Relaxed structures: I4/mmm In(110) on R-3m Bi(01-12)

2 cells of In(110) on 1 of Bi(01-12), with [1-10] along [2-1-10]; the film is strained by +1.5% and −3.3% in the plane and +2.1% along its normal. The learned potential PET-MAD placed the film on the substrate, for up to three pairs of terminations. DFT then relaxed up to 6 Å on each side of the interface, with the rest of the substrate held and the rest of the film rigid, and the same atoms of each slab alone.

The interface (Bi8In10), relaxed in r2SCAN+rVV10:
18
Lattice="4.5237 0 0 0 4.7916 0 0 0 35.84" pbc="T T F"
Bi 2.253 0.256 6.915
Bi 4.514 3.027 6.852
Bi 4.516 2.61 9.928
Bi 2.254 0.551 9.965
Bi 0.012 2.949 13.241
Bi 2.274 0.205 13.278
Bi 0.019 2.598 16.446
Bi 2.281 0.536 16.467
In 2.305 0.276 19.611
In 0.044 2.762 19.597
In 0.042 0.334 21.908
In 2.305 2.685 21.909
In 2.305 0.295 24.2
In 0.043 2.691 24.2
In 0.043 0.289 26.549
In 2.305 2.685 26.549
In 2.305 0.294 28.925
In 0.044 2.69 28.925

The slab of R-3m Bi(01-12) alone (Bi8), relaxed in r2SCAN+rVV10:
8
Lattice="4.5237 0 0 0 4.7916 0 0 0 23.04" pbc="T T F"
Bi 4.514 3.027 6.694
Bi 2.253 0.256 6.757
Bi 2.254 0.551 9.808
Bi 4.516 2.61 9.77
Bi 0.021 3.033 13.107
Bi 2.284 0.297 13.259
Bi 0.023 2.665 16.152
Bi 2.285 0.651 16.321

The strained slab of I4/mmm In(110) alone (In10), relaxed in r2SCAN+rVV10:
10
Lattice="4.5237 0 0 0 4.7916 0 0 0 23.04" pbc="T T F"
In 2.295 0.276 6.816
In 0.033 2.671 6.816
In 0.033 0.274 9.226
In 2.294 2.669 9.226
In 2.295 0.274 11.52
In 0.033 2.669 11.52
In 0.033 0.268 13.87
In 2.295 2.664 13.87
In 2.296 0.273 16.246
In 0.034 2.669 16.246
